Relaxed crystal structures

TlBiW2O8 (C2/c), relaxed in r2SCAN+rVV10:
{"group": "C2/c", "cell": {"a": 10.763, "b": 10.649, "c": 7.564, "beta": 130.64}, "sites": [["Tl", "4e", 0, 0.2079, 0.25], ["Bi", "4e", 0, 0.7766, 0.25], ["W", "8f", 0.1946, 0.4985, 0.7316], ["O", "8f", 0.0234, 0.3944, 0.9756], ["O", "8f", 0.1281, 0.0776, 0.6871], ["O", "8f", 0.1891, 0.4316, 0.4416], ["O", "8f", 0.2287, 0.1571, 0.1364]]}

BaSnW2O8 (P21), relaxed in r2SCAN+rVV10:
{"group": "P2_1", "cell": {"a": 5.272, "b": 12.5, "c": 5.788, "beta": 86.98}, "sites": [["W", "2a", 0.7673, 0, 0.7497], ["W", "2a", 0.2322, 0.2693, 0.7567], ["Ba", "2a", 0.7301, 0.527, 0.7499], ["Sn", "2a", 0.2653, 0.7894, 0.7724], ["O", "2a", 0.8751, 0.079, 0.9762], ["O", "2a", 0.6411, 0.0802, 0.5369], ["O", "2a", 0.5147, 0.9177, 0.8825], ["O", "2a", 1.0336, 0.9238, 0.6247], ["O", "2a", 0.1221, 0.1818, 0.5465], ["O", "2a", 0.3924, 0.1964, 0.9676], ["O", "2a", 0.4457, 0.3594, 0.6081], ["O", "2a", -0.0327, 0.34, 0.9052]]}

PbSnW2O8 (P21), relaxed in r2SCAN+rVV10:
{"group": "P2_1", "cell": {"a": 7.285, "b": 7.249, "c": 7.249, "beta": 91.54}, "sites": [["Sn", "2a", 0.848, 0.8416, 0.5948], ["Pb", "2a", 0.6517, 0.1312, 0.1011], ["W", "2a", 0.1684, 0.1576, 0.9049], ["W", "2a", 0.3371, 0.8349, 0.4263], ["O", "2a", 0.3133, 0.2861, 0.0587], ["O", "2a", 0.1351, 0.2946, 0.7007], ["O", "2a", 0.9595, 0.1152, 1.017], ["O", "2a", 0.2832, 0.9487, 0.8548], ["O", "2a", 0.2034, 0.6776, 0.554], ["O", "2a", 0.3739, 0.741, 0.2058], ["O", "2a", 0.5542, 0.8676, 0.5413], ["O", "2a", 0.2173, 0.0483, 0.4027]]}

TlBiW2O8 (I-4), relaxed in r2SCAN+rVV10:
{"group": "I-4", "cell": {"a": 5.455, "c": 11.77}, "sites": [["W", "2a", 0, 0, 0], ["W", "2c", 0, 0.5, 0.25], ["Tl", "2b", 0, 0, 0.5], ["Bi", "2d", 0, 0.5, 0.75], ["O", "8g", 0.2375, 0.1237, 0.0881], ["O", "8g", 0.7763, 0.3307, 0.1717]]}

TlLaW2O8 (I-4), relaxed in r2SCAN+rVV10:
{"group": "I-4", "cell": {"a": 5.522, "c": 11.936}, "sites": [["W", "2a", 0, 0, 0], ["W", "2c", 0, 0.5, 0.25], ["Tl", "2b", 0, 0, 0.5], ["La", "2d", 0, 0.5, 0.75], ["O", "8g", 0.2345, 0.1204, 0.0871], ["O", "8g", 0.7768, 0.3376, 0.1723]]}

TlLaW2O8 (C2/c), relaxed in r2SCAN+rVV10:
{"group": "C2/c", "cell": {"a": 10.905, "b": 10.774, "c": 7.621, "beta": 130.5}, "sites": [["Tl", "4e", 0, 0.2079, 0.25], ["La", "4e", 0, 0.7749, 0.25], ["W", "8f", 0.1917, 0.499, 0.7324], ["O", "8f", 0.026, 0.3955, 0.9787], ["O", "8f", 0.1327, 0.0743, 0.6868], ["O", "8f", 0.1861, 0.4314, 0.44], ["O", "8f", 0.2361, 0.1559, 0.1411]]}

BaPbW2O8 (I-4), relaxed in r2SCAN+rVV10:
{"group": "I-4", "cell": {"a": 5.541, "c": 12.217}, "sites": [["W", "2a", 0, 0, 0], ["W", "2c", 0, 0.5, 0.25], ["Ba", "2b", 0, 0, 0.5], ["Pb", "2d", 0, 0.5, 0.75], ["O", "8g", 0.2332, 0.1287, 0.0823], ["O", "8g", 0.7733, 0.3557, 0.1696]]}

NaW2SbO8 (C2), relaxed in r2SCAN+rVV10:
{"group": "C2", "cell": {"a": 7.377, "b": 11.58, "c": 5.177, "beta": 134.53}, "sites": [["Na", "2a", 0, 0, 0], ["W", "2a", 0, 0.5237, 0], ["W", "2b", 0, 0.2561, 0.5], ["Sb", "2b", 0, 0.7319, 0.5], ["O", "4c", 0.1629, 0.606, 0.9027], ["O", "4c", 0.1784, 0.1751, 0.4349], ["O", "4c", 0.2272, 0.3434, 0.8801], ["O", "4c", 0.2278, 0.4368, 0.3733]]}

NaW2SbO8 (P1), relaxed in r2SCAN+rVV10:
{"group": "P1", "cell": {"a": 5.16, "b": 5.294, "c": 6.753, "alpha": 67.67, "beta": 69.85, "gamma": 89.8}, "sites": [["Na", "1a", 0, 0, 0], ["W", "1a", 0.5347, 0.5048, 0.9536], ["W", "1a", 0.7364, 0.2552, 0.4921], ["Sb", "1a", 0.2248, 0.7649, 0.5254], ["O", "1a", 0.0079, 0.1167, 0.3363], ["O", "1a", 0.3199, 0.6774, 0.1023], ["O", "1a", 0.3367, 0.4455, 0.791], ["O", "1a", 0.4028, 0.0159, 0.6268], ["O", "1a", 0.5831, 0.1983, 0.1562], ["O", "1a", 0.7184, 0.5888, 0.312], ["O", "1a", 0.8517, 0.3094, 0.695], ["O", "1a", 0.8622, 0.7537, 0.7874]]}

NaW2SbO8 (P-1), relaxed in r2SCAN+rVV10:
{"group": "P-1", "cell": {"a": 5.248, "b": 7.015, "c": 9.87, "alpha": 75.36, "beta": 76.88, "gamma": 68.19}, "sites": [["Na", "2i", 0.1561, 0.1586, 0.0592], ["W", "2i", 0.3451, 0.5556, 0.1475], ["W", "2i", 0.3762, 0.0541, 0.6738], ["Sb", "2i", 0.149, 0.6628, 0.6037], ["O", "2i", 0.1297, 0.3829, 0.2285], ["O", "2i", 0.1248, 0.8103, 0.1133], ["O", "2i", 0.184, 0.3185, 0.603], ["O", "2i", 0.1944, 0.8614, 0.7199], ["O", "2i", 0.2925, 0.0263, 0.4351], ["O", "2i", 0.3179, 0.4595, 0.9738], ["O", "2i", 0.4549, 0.0522, 0.8361], ["O", "2i", 0.4924, 0.5311, 0.303]]}

NaW2SbO8 (P1), relaxed in r2SCAN:
{"group": "P1", "cell": {"a": 5.179, "b": 5.359, "c": 6.867, "alpha": 67.45, "beta": 70.78, "gamma": 90.1}, "sites": [["Na", "1a", 0, 0, 0], ["W", "1a", 0.5418, 0.5099, 0.9458], ["W", "1a", 0.7414, 0.2573, 0.489], ["Sb", "1a", 0.224, 0.7675, 0.528], ["O", "1a", 0.0092, 0.118, 0.3412], ["O", "1a", 0.3345, 0.6821, 0.0897], ["O", "1a", 0.34, 0.454, 0.7859], ["O", "1a", 0.4087, 0.0231, 0.6163], ["O", "1a", 0.587, 0.2057, 0.1454], ["O", "1a", 0.728, 0.5874, 0.3095], ["O", "1a", 0.8505, 0.3077, 0.693], ["O", "1a", 0.8703, 0.7526, 0.7828]]}

KW2SbO8 (P-1), relaxed in r2SCAN:
{"group": "P-1", "cell": {"a": 5.727, "b": 7.193, "c": 10.348, "alpha": 69.83, "beta": 76.93, "gamma": 68.12}, "sites": [["K", "2i", 0.1591, 0.177, 0.0239], ["W", "2i", 0.3925, 0.4977, 0.1519], ["W", "2i", 0.3626, -0.0004, 0.6603], ["Sb", "2i", 0.075, 0.7136, 0.6083], ["O", "2i", 0.0903, 0.4228, 0.2178], ["O", "2i", 0.2743, 0.7609, 0.1391], ["O", "2i", 0.2688, 0.2605, 0.6502], ["O", "2i", 0.0568, 0.9444, 0.6825], ["O", "2i", 0.3086, 0.0605, 0.4445], ["O", "2i", 0.3024, 0.5146, 0.9678], ["O", "2i", 0.4586, -0.1298, 0.8295], ["O", "2i", 0.5418, 0.3758, 0.3136]]}

TlW2SbO8 (P-1), relaxed in r2SCAN:
{"group": "P-1", "cell": {"a": 5.726, "b": 7.272, "c": 10.262, "alpha": 70.42, "beta": 77.3, "gamma": 70.19}, "sites": [["Tl", "2i", 0.1628, 0.1714, 0.0187], ["W", "2i", 0.4052, 0.4905, 0.1567], ["W", "2i", 0.3663, 0.9977, 0.6609], ["Sb", "2i", 0.0709, 0.7206, 0.6044], ["O", "2i", 0.0993, 0.4204, 0.2249], ["O", "2i", 0.3099, 0.7432, 0.1525], ["O", "2i", 0.2807, 0.2499, 0.6563], ["O", "2i", 0.0568, 0.9425, 0.6849], ["O", "2i", 0.3093, 0.0556, 0.4469], ["O", "2i", 0.2991, 0.5164, 0.9713], ["O", "2i", 0.4662, 0.8633, 0.829], ["O", "2i", 0.5587, 0.3661, 0.317]]}

KW2SbO8 (P1), relaxed in r2SCAN:
{"group": "P1", "cell": {"a": 5.238, "b": 5.673, "c": 7.17, "alpha": 67.93, "beta": 73.88, "gamma": 92.59}, "sites": [["K", "1a", 0, 0, 0], ["W", "1a", 0.5385, 0.5115, 0.9183], ["W", "1a", 0.7213, 0.2477, 0.4841], ["Sb", "1a", 0.1938, 0.7712, 0.5272], ["O", "1a", -0.0268, 0.1003, 0.3655], ["O", "1a", 0.3551, 0.6718, 0.0566], ["O", "1a", 0.339, 0.4885, 0.7492], ["O", "1a", 0.3901, 0.0305, 0.5924], ["O", "1a", 0.5424, 0.2091, 0.1072], ["O", "1a", 0.7205, 0.5499, 0.2983], ["O", "1a", 0.8187, 0.3054, 0.6827], ["O", "1a", 0.8724, 0.7301, 0.775]]}

NaBiW2O8 (P-1), relaxed in r2SCAN:
{"group": "P-1", "cell": {"a": 5.307, "b": 7.013, "c": 9.834, "alpha": 75.32, "beta": 75.93, "gamma": 67.09}, "sites": [["Na", "2i", 0.1351, 0.1753, 0.0576], ["W", "2i", 0.368, 0.5509, 0.1626], ["W", "2i", 0.3729, 0.0603, 0.6846], ["Bi", "2i", 0.1242, 0.6783, 0.5844], ["O", "2i", 0.1826, 0.3607, 0.2277], ["O", "2i", 0.1367, 0.8046, 0.1187], ["O", "2i", 0.1572, 0.3142, 0.6002], ["O", "2i", 0.2194, 0.8598, 0.7222], ["O", "2i", 0.2943, -0.0002, 0.4319], ["O", "2i", 0.3048, 0.492, 0.957], ["O", "2i", 0.4385, 0.0727, 0.8455], ["O", "2i", 0.4627, 0.549, 0.3289]]}

KW2SbO8 (P1), relaxed in r2SCAN+rVV10:
{"group": "P1", "cell": {"a": 5.054, "b": 10.462, "c": 13.562, "alpha": 83.3, "beta": 87.64, "gamma": 79.46}, "sites": [["K", "1a", 0, 0, 0], ["K", "1a", 0.0462, 0.9065, 0.3193], ["K", "1a", 0.5589, 0.872, 0.8218], ["K", "1a", 0.7965, 0.5161, 0.7823], ["W", "1a", 0.1534, 0.752, 0.6145], ["W", "1a", 0.1913, 0.635, 0.9979], ["W", "1a", 0.4053, 0.2625, 0.9095], ["W", "1a", 0.4249, 0.1583, 0.1917], ["W", "1a", 0.6398, 0.7446, 0.1279], ["W", "1a", 0.7055, 0.6715, 0.4815], ["W", "1a", 0.8833, 0.3045, 0.4123], ["W", "1a", 0.9395, 0.1275, 0.6856], ["Sb", "1a", 0.282, 0.5213, 0.2411], ["Sb", "1a", 0.3421, 0.4116, 0.5682], ["Sb", "1a", 0.4792, 0.0321, 0.5292], ["Sb", "1a", 0.8445, 0.3548, 0.0649], ["O", "1a", -0.0038, 0.7421, 0.7298], ["O", "1a", 0.0437, 0.5934, 0.5661], ["O", "1a", 0.0604, 0.4869, 0.9809], ["O", "1a", 0.0711, 0.1576, 0.3819], ["O", "1a", 0.0966, 0.0468, 0.7923], ["O", "1a", 0.1316, 0.2302, 0.9966], ["O", "1a", 0.1415, 0.3945, 0.4469], ["O", "1a", 0.1877, 0.0618, 0.1738], ["O", "1a", 0.1858, 0.1706, 0.5877], ["O", "1a", 0.2394, 0.9201, 0.612], ["O", "1a", 0.2616, 0.329, 0.1977], ["O", "1a", 0.2549, 0.3421, 0.8016], ["O", "1a", 0.3572, 0.7888, 0.0413], ["O", "1a", 0.3699, 0.6505, 0.8871], ["O", "1a", 0.3773, 0.7687, 0.4607], ["O", "1a", 0.4457, 0.7031, 0.2374], ["O", "1a", 0.4578, 0.5454, 0.0993], ["O", "1a", 0.4841, 0.6526, 0.635], ["O", "1a", 0.5746, 0.1099, 0.8818], ["O", "1a", 0.61, 0.0948, 0.2974], ["O", "1a", 0.6147, 0.5002, 0.4862], ["O", "1a", 0.6397, 0.1746, 0.0811], ["O", "1a", 0.6339, 0.3718, 0.9397], ["O", "1a", 0.6394, 0.249, 0.5049], ["O", "1a", 0.6845, 0.0335, 0.6531], ["O", "1a", 0.7231, 0.8896, 0.1531], ["O", "1a", 0.73, 0.387, 0.3029], ["O", "1a", 0.7789, 0.2813, 0.7117], ["O", "1a", 0.8289, 0.82, 0.5307], ["O", "1a", 0.8678, 0.677, 0.3673], ["O", "1a", 0.8739, 0.7517, 0.9862], ["O", "1a", 0.9644, 0.6174, 0.1503]]}

NaBiW2O8 (P-1), relaxed in r2SCAN+rVV10:
{"group": "P-1", "cell": {"a": 5.279, "b": 6.946, "c": 9.747, "alpha": 75.44, "beta": 75.75, "gamma": 66.91}, "sites": [["Na", "2i", 0.132, 0.1778, 0.0584], ["W", "2i", 0.3671, 0.5514, 0.1646], ["W", "2i", 0.3737, 0.0605, 0.6873], ["Bi", "2i", 0.1262, 0.6801, 0.5799], ["O", "2i", 0.1885, 0.356, 0.2289], ["O", "2i", 0.1285, 0.8063, 0.1205], ["O", "2i", 0.1547, 0.3151, 0.6002], ["O", "2i", 0.2239, 0.8564, 0.7247], ["O", "2i", 0.293, 0.9963, 0.433], ["O", "2i", 0.3039, 0.4913, 0.9565], ["O", "2i", 0.4423, 0.0751, 0.8483], ["O", "2i", 0.4574, 0.5531, 0.3331]]}
